Relaxed point defects in LiMg6ScO8 (P4/mmm)

Each is one defect in a periodic cell, named by the atoms that it adds and removes. Nearby atoms may have rearranged, and its site needn't be the most stable one. Unless it was free, the lattice is the bulk crystal's, which may come from another functional.

O in place of one Sc atom (Li8Mg48O65Sc7, charge -1), loosely relaxed in r2SCAN:
128
Lattice="-8.4041 -8.4041 0 8.4041 -8.4041 0 0 -8.4041 8.529" pbc="T T T"
O 0.115 -14.917 0.048
Li 0.108 -12.56 0.004
Li 8.282 -8.53 0.01
O -6.504 -8.3 0.04
Li -4.172 -8.292 0.003
Sc 6.25 -6.315 0
Sc -2.13 -2.13 0
Mg 4.104 -14.699 2.041
Mg 2.107 -12.705 2.041
O -2.064 -14.71 2.109
Mg -2.08 -12.612 2.148
Mg 6.294 -12.615 2.149
O -6.307 -10.47 2.106
Mg -4.209 -10.484 2.149
O -2.101 -10.504 2.123
Mg 0.016 -10.508 2.141
O 2.103 -10.496 2.132
Mg 4.193 -10.514 2.15
O 6.304 -10.503 2.133
Mg -2.105 -8.388 2.141
Mg 2.108 -8.41 2.138
O -2.091 -6.3 2.133
Mg -0.004 -6.295 2.137
O 2.118 -6.288 2.116
Mg 0.001 -18.902 2.168
Mg -2.094 -16.807 2.168
O -0.007 -16.815 2.232
Mg 2.094 -16.716 2.204
Mg -4.182 -14.699 2.16
Mg 0.093 -14.712 2.207
Mg -6.296 -12.587 2.16
O -4.189 -12.593 2.182
O 0.002 -12.617 2.193
O 4.208 -12.6 2.199
O -4.214 -8.401 2.191
O 0.003 -8.401 2.189
O 4.216 -8.396 2.196
O 0.007 -4.188 2.197
O 2.105 -14.704 2.355
O -4.164 -14.7 4.217
O -6.297 -12.569 4.218
Mg 2.107 -10.507 4.241
Mg 0.008 -8.397 4.239
O 2.106 -8.42 4.22
Mg -2.103 -6.296 4.24
O -0.016 -6.298 4.22
Mg 2.125 -6.279 4.205
Mg -2.103 -18.911 4.271
O -0.004 -18.91 4.275
Mg 2.107 -18.911 4.281
Mg -4.202 -16.791 4.265
O -2.101 -16.811 4.275
Mg 0.004 -16.806 4.29
O 2.106 -16.825 4.305
Mg 4.204 -16.79 4.259
Mg -2.102 -14.7 4.283
O -0.017 -14.704 4.305
Mg 2.122 -14.687 4.304
O 4.235 -14.703 4.304
Mg -8.386 -12.605 4.265
Mg -4.206 -12.609 4.267
O -2.093 -12.597 4.256
Mg 0.018 -12.604 4.261
O 2.106 -12.573 4.303
Mg 4.196 -12.612 4.253
O 6.309 -12.6 4.267
O -4.193 -10.496 4.258
Mg -2.101 -10.504 4.256
O -0.002 -10.5 4.253
O 4.209 -10.499 4.267
O -2.096 -8.405 4.253
O -6.284 -14.69 6.139
O 0.003 -21.031 6.338
O -4.22 -16.804 6.337
O 0.002 -16.807 6.336
O 4.218 -16.799 6.328
Mg -6.305 -16.709 6.327
Mg -8.304 -14.71 6.325
O -4.19 -12.595 6.321
O 0.008 -12.59 6.328
O 4.213 -12.595 6.339
O 0.006 -8.397 6.311
O -2.101 -18.909 6.404
Mg 0.015 -18.916 6.383
O 2.105 -18.902 6.389
Mg -2.107 -16.793 6.384
Mg 2.108 -16.816 6.385
O -2.093 -14.704 6.39
Mg -0.007 -14.7 6.385
O 2.114 -14.696 6.405
Mg 4.215 -14.7 6.362
O 6.34 -14.711 6.419
Mg -2.107 -12.614 6.372
Mg 2.107 -12.593 6.363
Mg 6.323 -12.612 6.376
Mg -4.21 -10.512 6.373
O -2.096 -10.5 6.395
Mg 0.002 -10.496 6.359
O 2.098 -10.471 6.418
Mg 4.195 -10.485 6.376
Mg -2.091 -8.402 6.359
Mg -4.293 -14.694 6.471
Mg -6.291 -12.697 6.473
Li -4.187 -20.995 8.527
O -2.059 -21.038 8.527
O 2.085 -20.903 8.523
O -4.229 -18.872 8.527
Sc -2.09 -18.898 8.528
O -0.014 -18.893 8.526
Sc 2.112 -18.937 8.525
O 4.218 -18.875 8.526
O -2.082 -16.823 8.526
Li -0.002 -16.809 8.525
O 2.116 -16.775 8.526
Li 4.202 -16.831 8.527
O 6.315 -16.806 8.527
O -6.847 -15.242 8.45
O -4.089 -14.724 8.523
Sc -2.121 -14.697 8.525
O 0.038 -14.692 8.526
Sc 2.093 -14.717 8.524
O 4.237 -14.697 8.527
Li -4.32 -12.725 8.521
O -2.066 -12.59 8.525
Li -0.021 -12.606 8.527
O 2.112 -12.577 8.526
Sc 2.088 -10.562 8.527
O 0.001 -10.495 8.527

O in place of one Sc atom (Li8Mg48O65Sc7, charge -3), loosely relaxed in r2SCAN:
128
Lattice="-8.4041 -8.4041 0 8.4041 -8.4041 0 0 -8.4041 8.529" pbc="T T T"
Li 0.111 -16.675 0.019
Sc -2.131 -14.706 0.032
Li 0.111 -12.74 0.018
Li 4.115 -12.699 0.009
Li -4.206 -12.596 0.009
O -2.15 -12.588 0.003
Sc -6.301 -10.504 0.009
O -4.183 -10.54 0.007
Sc -2.099 -10.508 0.01
O -0.012 -10.474 0.005
Sc 2.103 -10.505 0.009
O 4.22 -10.47 0.007
Sc 6.305 -10.501 0.01
O -2.057 -8.417 0.009
Li 0.001 -8.412 0.003
O 2.098 -8.372 0.003
Li 4.198 -8.415 0.009
O 6.254 -8.421 0.004
Li -4.291 -8.31 0.009
Sc -2.089 -6.302 0.027
O 0.029 -6.303 0.004
O 4.16 -6.303 0.004
O -2.058 -4.188 0.009
Li 0 -4.193 0.004
O 2.098 -4.231 0.003
O -0.013 -2.131 0.005
O -0.215 -14.707 0.081
O 2.122 -12.438 0.054
O -6.283 -8.573 0.055
Mg 2.102 -16.722 2.047
Mg 2.102 -12.693 2.047
Mg -4.305 -6.303 2.016
Mg 0.014 -18.901 2.15
Mg 0.087 -14.707 2.056
Mg -6.301 -12.59 2.146
O -2.099 -10.504 2.143
Mg 0.014 -10.514 2.15
O 6.305 -10.505 2.143
Mg 2.103 -8.42 2.146
O 2.094 -6.303 2.118
Mg -2.094 -16.8 2.154
O -0.007 -16.819 2.214
Mg -4.19 -14.707 2.15
O -2.123 -14.707 2.16
O -4.201 -12.605 2.211
Mg -2.094 -12.614 2.154
O -0.007 -12.595 2.214
O 4.214 -12.601 2.208
Mg 6.295 -12.611 2.153
O -6.303 -10.525 2.152
Mg -4.213 -10.5 2.151
O 2.102 -10.485 2.153
Mg 4.192 -10.511 2.152
O -4.19 -8.41 2.208
Mg -2.11 -8.399 2.152
O -0.003 -8.397 2.217
O 4.202 -8.406 2.211
O -2.081 -6.303 2.154
Mg -0.011 -6.303 2.152
O -0.003 -4.209 2.217
O 2.101 -14.707 2.276
Mg 2.092 -6.304 4.134
O -4.146 -14.707 4.207
Mg -2.081 -14.707 4.249
O -6.308 -12.599 4.227
O 2.096 -8.412 4.229
Mg -2.102 -18.908 4.268
O -0.006 -18.914 4.27
Mg -4.219 -16.785 4.291
O -2.093 -16.817 4.273
Mg 0.019 -16.803 4.256
O 2.102 -16.831 4.284
Mg 4.184 -16.799 4.252
O -0.007 -14.708 4.282
Mg 2.104 -14.707 4.252
O 4.212 -14.708 4.284
Mg 6.282 -14.708 4.253
Mg -8.388 -12.613 4.286
Mg -4.219 -12.63 4.291
O -2.092 -12.598 4.272
Mg 0.019 -12.612 4.255
O 2.102 -12.585 4.284
Mg 4.184 -12.616 4.253
O 6.298 -12.603 4.269
Mg -6.301 -10.523 4.271
O -4.195 -10.51 4.272
Mg -2.102 -10.508 4.267
O -0.006 -10.502 4.269
Mg 2.103 -10.489 4.272
O 4.209 -10.501 4.272
O -2.106 -8.409 4.268
Mg 0.015 -8.398 4.286
O -0.004 -6.304 4.28
O -5.924 -14.703 5.984
O -0.025 -21.008 6.326
O -4.162 -16.822 6.35
O 0.007 -16.816 6.322
O 4.195 -16.814 6.32
O -4.16 -12.591 6.35
O 0.007 -12.598 6.322
O 4.196 -12.6 6.321
O -0.027 -8.407 6.325
Mg -4.215 -18.89 6.392
O -2.097 -18.914 6.398
Mg 0.015 -18.932 6.39
O 2.101 -18.912 6.394
Mg -2.082 -16.817 6.39
Mg 2.101 -16.82 6.374
Mg 6.286 -16.813 6.39
O -2.056 -14.708 6.391
Mg 0.004 -14.707 6.371
O 2.095 -14.708 6.385
Mg 4.185 -14.707 6.371
O 6.251 -14.708 6.389
Mg -2.081 -12.599 6.39
Mg 2.102 -12.596 6.375
Mg 6.287 -12.603 6.391
Mg -4.215 -10.525 6.392
O -2.097 -10.502 6.398
Mg 0.015 -10.483 6.39
O 2.101 -10.505 6.393
Mg -4.093 -14.707 6.499
Mg 8.289 -14.708 6.484
Mg 2.102 -21.152 6.576
Mg -6.303 -16.667 6.576
O -6.761 -14.711 7.238
O -4.04 -14.707 8.527
Sc 2.098 -14.705 8.515

O in place of one Sc atom (Li8Mg48O65Sc7, charge -2, atomic moments summing to 0.9 μB), loosely relaxed in r2SCAN:
128
Lattice="-8.4041 -8.4041 0 8.4041 -8.4041 0 0 -8.4041 8.529" pbc="T T T"
Li -4.199 -12.587 0.002
O -2.106 -12.612 0.005
Li 0.09 -12.537 0.034
O 2.097 -12.462 0.002
Sc -2.099 -10.496 0.002
O -0.006 -10.493 0.001
Sc 2.118 -10.504 0.001
Li 4.193 -8.425 -0.001
Sc -2.114 -6.303 0
Sc 6.194 -6.303 -0.001
O -0.138 -14.524 0.289
Mg 2.104 -16.703 2.033
Mg 2.104 -12.701 2.032
Mg -4.306 -6.3 2.018
O -2.106 -14.704 2.133
O -6.3 -10.513 2.129
Mg -4.209 -10.492 2.148
O -2.1 -10.502 2.13
O 2.111 -10.493 2.135
Mg 4.201 -10.514 2.147
O 6.313 -10.504 2.128
Mg -2.108 -8.392 2.142
Mg 2.112 -8.414 2.145
O -2.088 -6.304 2.13
Mg -0.003 -6.303 2.138
O 2.11 -6.303 2.119
Mg -2.101 -4.215 2.142
Mg 0.019 -18.904 2.151
Mg -2.08 -16.8 2.157
O 0.003 -16.801 2.201
Mg -4.198 -14.704 2.176
Mg -6.294 -12.598 2.152
O -4.191 -12.605 2.201
Mg -2.087 -12.608 2.162
O -0.004 -12.575 2.243
O 4.215 -12.6 2.195
Mg 0.018 -10.505 2.157
O -4.196 -8.407 2.194
O 0.006 -8.406 2.197
O 4.22 -8.4 2.198
O 0.008 -4.199 2.199
Mg 0.084 -14.685 2.264
O 2.097 -14.701 2.305
Mg 4.195 -16.795 4.246
O -4.167 -14.707 4.231
O -6.293 -12.586 4.23
Mg 4.2 -12.619 4.248
O 2.115 -8.424 4.231
Mg -2.103 -6.304 4.236
O -0.007 -6.307 4.221
Mg 2.138 -6.301 4.214
Mg -2.091 -18.912 4.264
O 0.004 -18.913 4.267
Mg -4.2 -16.8 4.274
O -2.087 -16.815 4.266
Mg 0.024 -16.812 4.267
O 2.108 -16.821 4.288
Mg -2.11 -14.705 4.286
O -0.015 -14.704 4.31
Mg 2.129 -14.705 4.28
O 4.233 -14.707 4.292
Mg -8.375 -12.609 4.261
Mg -4.209 -12.613 4.279
O -2.096 -12.597 4.272
Mg 0.022 -12.592 4.279
O 2.113 -12.592 4.294
O 6.318 -12.606 4.264
Mg -6.29 -10.505 4.264
O -4.189 -10.5 4.264
Mg -2.098 -10.503 4.264
O 0.002 -10.498 4.268
Mg 2.117 -10.509 4.26
O 4.223 -10.509 4.262
O -2.094 -8.405 4.26
Mg 0.024 -8.41 4.252
O -6.241 -14.704 6.157
O 0.01 -21.039 6.334
O -4.183 -16.821 6.326
O 0.006 -16.814 6.326
O 4.22 -16.8 6.325
O -4.187 -12.594 6.332
O 0.007 -12.602 6.331
O 4.223 -12.616 6.326
O 0 -8.413 6.307
Mg 0.123 -6.326 6.283
O -2.086 -18.92 6.399
Mg 0.023 -18.921 6.382
O 2.109 -18.899 6.393
Mg -2.098 -16.802 6.383
Mg 2.108 -16.815 6.376
O -2.082 -14.706 6.394
Mg 0.002 -14.708 6.385
O 2.116 -14.706 6.401
Mg 4.21 -14.709 6.353
O 6.349 -14.713 6.423
Mg -2.104 -12.611 6.384
Mg 2.113 -12.602 6.371
Mg 6.329 -12.619 6.38
Mg -4.205 -10.511 6.378
O -2.093 -10.499 6.399
Mg 0.02 -10.501 6.372
O 2.113 -10.518 6.39
Mg 4.205 -10.501 6.375
Mg -2.081 -8.399 6.369
Mg -6.281 -16.718 6.465
Mg -4.273 -14.708 6.486
Mg -6.284 -12.709 6.497
O 0.988 -23.368 8.176
O -4.182 -18.944 8.525
O 4.228 -18.865 8.527
O -6.288 -16.965 8.517
O -2.071 -16.823 8.527
Li 0 -16.814 8.527
O 2.113 -16.778 8.526
O 6.339 -16.786 8.526
Li -4.286 -16.702 8.52
O -4.072 -14.708 8.521
O 0.028 -14.707 8.526
Sc 2.084 -14.712 8.525
O 4.187 -14.709 8.528
Li -4.308 -12.718 8.526
O -2.064 -12.589 8.527
Li -0.002 -12.606 8.524
O 2.113 -12.635 8.526
Sc -2.1 -10.516 8.527
O -0.001 -10.518 8.525
Sc 2.119 -10.529 8.524
Li 0.081 -8.494 8.512

Li in place of one O atom (Li9Mg48O63Sc8, charge -1), loosely relaxed in r2SCAN:
128
Lattice="-8.4041 -8.4041 0 8.4041 -8.4041 0 0 -8.4041 8.529" pbc="T T T"
O -4.189 -10.544 0
O 0 -10.469 0.047
O 4.189 -10.545 0
O -2.113 -8.419 -0.001
Li 0.001 -8.41 0.001
O 2.113 -8.419 -0.001
O -2.114 -4.214 -0.001
Sc 2.105 -2.112 -0.001
Li -0.009 -12.217 0.683
Mg -0.001 -18.92 2.149
Mg -4.154 -14.724 2.116
Mg 4.155 -14.724 2.118
O -6.299 -10.522 2.122
O -2.101 -10.517 2.138
O 2.097 -10.519 2.137
O 6.296 -10.521 2.122
Mg -2.123 -8.412 2.147
Mg 2.124 -8.413 2.147
O -2.118 -6.318 2.126
Mg 0 -6.319 2.116
O 2.118 -6.319 2.124
Mg -2.115 -4.219 2.135
Mg 2.116 -4.22 2.135
O 0 -16.857 2.245
Mg -2.089 -16.801 2.156
Mg 2.089 -16.803 2.158
O -2.119 -14.719 2.224
Mg 0 -14.715 2.216
O 2.118 -14.72 2.224
O -4.18 -12.611 2.191
Mg -2.1 -12.645 2.207
Mg 2.099 -12.646 2.206
O 4.181 -12.611 2.191
Mg -4.201 -10.519 2.154
Mg 4.198 -10.519 2.154
O -4.208 -8.429 2.197
O 0.001 -8.406 2.201
O 4.209 -8.43 2.197
O 0.001 -4.215 2.172
Mg -0.001 -10.427 2.259
O 0 -12.513 2.383
O 0 -18.918 4.244
O -6.293 -12.612 4.221
O 6.293 -12.612 4.222
O -2.109 -8.432 4.243
Mg 0 -8.427 4.241
O 2.11 -8.432 4.243
Mg -2.125 -6.322 4.23
O 0 -6.332 4.195
Mg 2.126 -6.323 4.228
Mg 0 -4.216 4.2
O -2.102 -16.833 4.278
Mg 0 -16.822 4.275
O 2.102 -16.833 4.279
O -4.197 -14.721 4.259
Mg -2.111 -14.724 4.284
O 0.001 -14.72 4.315
Mg 2.112 -14.724 4.283
O 4.197 -14.722 4.259
Mg -4.202 -12.63 4.262
O -2.114 -12.608 4.306
Mg 0 -12.613 4.34
O 2.113 -12.608 4.306
Mg 4.202 -12.63 4.262
Mg -6.304 -10.517 4.253
O -4.206 -10.522 4.264
Mg -2.113 -10.519 4.278
O 0.001 -10.503 4.299
Mg 2.114 -10.519 4.278
O 4.207 -10.522 4.264
Mg 6.305 -10.517 4.253
Mg -4.208 -8.413 4.261
Mg 4.209 -8.413 4.261
O 0.001 -20.967 6.174
Mg 0.001 -6.452 6.22
Mg 0.001 -18.91 6.345
O -4.199 -16.837 6.325
O 0 -16.828 6.334
O 4.198 -16.838 6.325
O -6.272 -14.734 6.28
O 6.275 -14.734 6.281
Mg -6.304 -12.644 6.32
O -4.222 -12.612 6.332
O 4.223 -12.612 6.332
Mg 6.306 -12.644 6.321
O 0.001 -8.485 6.258
O -2.092 -18.925 6.391
O 2.095 -18.926 6.391
Mg -2.108 -16.822 6.376
Mg 2.109 -16.823 6.377
Mg -4.242 -14.727 6.404
O -2.112 -14.723 6.395
Mg 0 -14.727 6.406
O 2.113 -14.723 6.395
Mg 4.242 -14.727 6.404
Mg -2.118 -12.626 6.391
O 0 -12.617 6.359
Mg 2.119 -12.625 6.391
Mg -4.211 -10.522 6.374
O -2.112 -10.524 6.403
Mg 0.001 -10.522 6.382
O 2.115 -10.524 6.404
Mg 4.213 -10.522 6.374
Mg -2.108 -8.41 6.366
Mg 2.109 -8.41 6.367
Li 0.009 -21.565 7.81
Sc -1.908 -23.147 8.52
Sc 1.911 -23.147 8.524
O -1.868 -21.007 8.512
O 1.869 -21.008 8.51
Sc -2.105 -18.919 8.525
Sc 2.105 -18.919 8.524
O -6.333 -16.848 8.524
Li -4.23 -16.791 8.525
Li 4.231 -16.791 8.525
O 6.334 -16.849 8.523
O -4.21 -14.702 8.528
Sc -2.135 -14.726 8.523
O 0.001 -14.726 8.528
Sc 2.136 -14.727 8.522
O 4.21 -14.702 8.527
Li -4.191 -12.652 8.524
Li 4.191 -12.652 8.522
Li 0 -12.634 8.527
O 2.114 -12.619 8.528
Sc -2.104 -10.516 8.528
O 0.001 -10.532 8.527
Li 0 -8.462 8.518

Mg in place of one O atom (Li8Mg49O63Sc8, charge +2), loosely relaxed in r2SCAN:
128
Lattice="-8.4041 -8.4041 0 8.4041 -8.4041 0 0 -8.4041 8.529" pbc="T T T"
O 0.002 -14.818 0.036
Sc -2.151 -14.681 0.026
O -2.099 -12.618 0.023
Li -0.02 -12.576 0.038
O 2.084 -12.597 0.031
Li 4.22 -12.589 0.011
Sc 6.238 -10.57 0.024
O -4.215 -10.504 0.023
Sc -2.102 -10.506 0.027
O -0.012 -10.516 0.02
Sc 2.077 -10.486 0.021
O 4.182 -10.52 0.025
O -6.416 -8.401 0.034
Li -4.171 -8.424 0.038
O -2.112 -8.415 0.02
Li -0.009 -8.413 0.028
O 2.092 -8.408 0.022
Li 4.174 -8.413 0.011
O 6.323 -8.424 0.048
O -4.193 -6.319 0.031
Sc -2.081 -6.326 0.021
O -0.005 -6.312 0.023
Sc 2.088 -6.314 0.022
O 4.194 -6.316 0.023
O -2.116 -4.222 0.025
Li -0.009 -4.228 0.012
O 2.088 -4.209 0.023
Li 4.19 -4.214 0.024
Sc 2.126 -2.15 0.025
O -0.021 -2.083 0.048
Sc 2.224 -14.585 0.129
Mg -0.117 -16.927 0.435
Mg -4.228 -14.704 2.181
O -2.122 -14.709 2.154
O 2.111 -14.698 2.178
Mg 4.23 -14.716 2.22
Mg -0.013 -14.622 2.218
Mg -6.301 -12.634 2.181
O -4.214 -12.618 2.236
Mg -2.125 -12.603 2.19
O -0.01 -12.6 2.23
Mg 2.092 -12.58 2.221
O 4.183 -12.625 2.234
Mg 6.277 -12.633 2.184
O -6.305 -10.526 2.153
Mg -4.198 -10.529 2.189
O -2.111 -10.515 2.154
Mg -0.014 -10.506 2.176
O 2.088 -10.513 2.152
Mg 4.175 -10.53 2.184
O 6.276 -10.532 2.156
Mg -6.219 -8.418 2.217
O -4.197 -8.414 2.229
Mg -2.102 -8.418 2.177
O -0.009 -8.413 2.227
Mg 2.084 -8.412 2.172
O 4.169 -8.416 2.226
Mg 6.172 -8.418 2.222
O -2.109 -6.316 2.152
Mg -0.007 -6.319 2.172
O 2.09 -6.315 2.152
O -0.012 -4.234 2.227
Mg -0.014 -2.231 2.221
O -0.012 -18.917 4.274
Mg 2.094 -18.92 4.293
O -2.109 -16.821 4.275
Mg -0.01 -16.818 4.299
O 2.092 -16.818 4.282
Mg 4.204 -16.825 4.303
O -4.224 -14.726 4.299
Mg -2.112 -14.714 4.293
O -0.01 -14.717 4.284
Mg 2.092 -14.715 4.303
O 4.191 -14.721 4.295
Mg 6.268 -14.726 4.266
O -6.322 -12.628 4.299
Mg -4.216 -12.62 4.297
O -2.115 -12.619 4.294
Mg -0.017 -12.605 4.303
O 2.087 -12.617 4.295
Mg 4.19 -12.618 4.296
O 6.292 -12.622 4.289
Mg 8.389 -12.598 4.267
O -4.215 -10.519 4.294
Mg -2.114 -10.518 4.294
O -0.012 -10.513 4.291
Mg 2.083 -10.539 4.266
O 4.186 -10.516 4.289
Mg 6.286 -10.522 4.287
O -2.109 -8.416 4.291
Mg -0.018 -8.422 4.274
O 2.099 -8.424 4.27
Mg 4.209 -8.419 4.267
O -0.02 -6.305 4.27
Mg 2.087 -6.317 4.272
Mg 8.286 -14.552 6.247
Mg 2.255 -8.521 6.248
O -0.02 -20.994 6.335
O -4.185 -16.827 6.334
O -0.012 -16.82 6.342
O -0.023 -8.427 6.334
Mg 2.085 -21.009 6.394
O -2.113 -18.921 6.419
Mg -0.015 -18.91 6.395
O 2.087 -18.918 6.421
Mg 4.181 -18.921 6.393
Mg -2.101 -16.822 6.396
Mg 2.088 -16.815 6.397
O 4.193 -16.818 6.357
Mg 6.274 -16.824 6.393
Mg -4.2 -14.723 6.393
O -2.109 -14.721 6.422
Mg -0.007 -14.721 6.399
O 2.093 -14.716 6.423
Mg 4.187 -14.717 6.395
O 6.286 -14.707 6.417
O -4.23 -12.634 6.362
Mg -2.112 -12.627 6.393
O -0.01 -12.616 6.358
Mg 2.091 -12.621 6.396
O 4.19 -12.617 6.353
Mg 6.263 -12.593 6.397
O -2.118 -10.521 6.433
Mg -0.016 -10.535 6.392
O 2.101 -10.523 6.416
Mg 4.214 -10.544 6.396
O -6.374 -14.778 6.473
Li -7.513 -15.913 7.458

Mg in place of one O atom (Li8Mg49O63Sc8, charge +4), loosely relaxed in r2SCAN:
128
Lattice="-8.4041 -8.4041 0 8.4041 -8.4041 0 0 -8.4041 8.529" pbc="T T T"
Sc -2.164 -14.668 0.029
O -2.09 -12.625 0.032
O 2.075 -12.594 0.047
Li 4.222 -12.587 0.008
Li -0.021 -12.523 0.03
Sc -6.263 -10.57 0.027
Sc 6.202 -10.606 0.021
O -4.22 -10.495 0.032
Sc -2.098 -10.503 0.034
O -0.013 -10.512 0.026
Sc 2.07 -10.478 0.031
O 4.177 -10.522 0.036
Li -4.12 -8.425 0.028
O -2.108 -8.418 0.026
Li -0.009 -8.413 0.03
O 2.092 -8.408 0.023
Li 4.139 -8.414 0.012
O -4.189 -6.327 0.047
Sc -2.072 -6.333 0.031
O -0.004 -6.312 0.024
Sc 2.081 -6.321 0.029
O 4.197 -6.321 0.034
Li -0.01 -4.265 0.009
O -2.117 -4.226 0.036
O 2.083 -4.207 0.034
Li 4.187 -4.217 0.022
O 0.004 -14.886 0.11
Sc 2.257 -14.553 0.147
O -6.484 -8.401 0.108
O 6.323 -8.439 0.116
O -0.034 -2.081 0.115
O -2.071 -14.764 2.154
Mg -4.249 -14.699 2.188
O 2.068 -14.741 2.181
Mg 4.257 -14.707 2.23
Mg -0.014 -14.466 2.175
Mg -6.295 -12.653 2.187
Mg 6.272 -12.657 2.19
O -4.214 -12.618 2.232
Mg -2.133 -12.584 2.193
Mg 2.1 -12.552 2.23
O 4.185 -12.623 2.233
O -0.009 -12.544 2.233
O -6.36 -10.473 2.152
Mg -4.179 -10.537 2.192
O -2.109 -10.513 2.159
Mg -0.016 -10.486 2.187
O 2.081 -10.507 2.161
Mg 4.151 -10.536 2.191
O 6.328 -10.479 2.153
Mg -6.063 -8.417 2.175
O -4.141 -8.412 2.234
Mg -2.082 -8.421 2.187
O -0.012 -8.415 2.242
Mg 2.061 -8.411 2.18
O 4.108 -8.418 2.233
Mg 6.019 -8.419 2.178
O -2.103 -6.323 2.162
Mg -0.007 -6.341 2.179
O 2.087 -6.317 2.157
O -0.013 -4.295 2.233
Mg -0.016 -2.384 2.178
O -0.013 -18.867 4.208
O -2.057 -16.821 4.207
O 2.033 -16.816 4.208
O -0.008 -14.776 4.209
Mg 2.089 -18.916 4.283
Mg 4.213 -16.823 4.303
O -4.213 -14.728 4.291
Mg -2.108 -14.719 4.284
Mg 2.092 -14.715 4.294
O 4.189 -14.725 4.292
Mg 6.274 -14.724 4.269
O -6.324 -12.617 4.291
Mg -4.213 -12.617 4.297
O -2.105 -12.625 4.287
Mg -0.015 -12.595 4.303
O 2.083 -12.619 4.293
Mg 4.193 -12.615 4.3
O 6.3 -12.614 4.285
Mg 8.393 -12.614 4.27
O -4.221 -10.509 4.287
Mg -2.113 -10.517 4.292
O -0.011 -10.504 4.314
Mg 2.084 -10.534 4.269
O 4.194 -10.508 4.285
Mg 6.292 -10.517 4.278
O -2.101 -8.415 4.315
Mg -0.018 -8.422 4.292
O 2.083 -8.42 4.287
Mg 4.194 -8.415 4.272
O -0.017 -6.32 4.286
Mg 2.091 -6.314 4.275
Mg -0.011 -16.82 4.466
Mg 8.268 -14.533 6.236
Mg 2.274 -8.539 6.239
O -0.021 -20.984 6.334
O -4.175 -16.828 6.335
Mg 2.093 -21.001 6.387
O -2.104 -18.911 6.413
Mg -0.016 -18.918 6.429
O 2.075 -18.91 6.416
Mg 4.166 -18.929 6.386
Mg -2.109 -16.823 6.428
O -0.01 -16.819 6.4
Mg 2.098 -16.816 6.426
O 4.179 -16.821 6.352
Mg 6.23 -16.825 6.37
Mg -4.193 -14.715 6.387
O -2.102 -14.733 6.416
Mg -0.009 -14.711 6.426
O 2.082 -14.727 6.414
Mg 4.173 -14.711 6.393
O 6.283 -14.715 6.434
O -4.225 -12.629 6.362
Mg -2.12 -12.642 6.386
O -0.013 -12.63 6.352
Mg 2.097 -12.634 6.393
O 4.191 -12.618 6.355
Mg 6.258 -12.582 6.393
Mg -0.018 -10.58 6.369
Mg 4.225 -10.55 6.392
O -2.113 -10.517 6.445
O 2.093 -10.525 6.433
O -0.013 -8.417 6.441
O -6.347 -14.751 6.474
Li -7.395 -15.795 7.437
Mg -0.163 -8.566 8.48
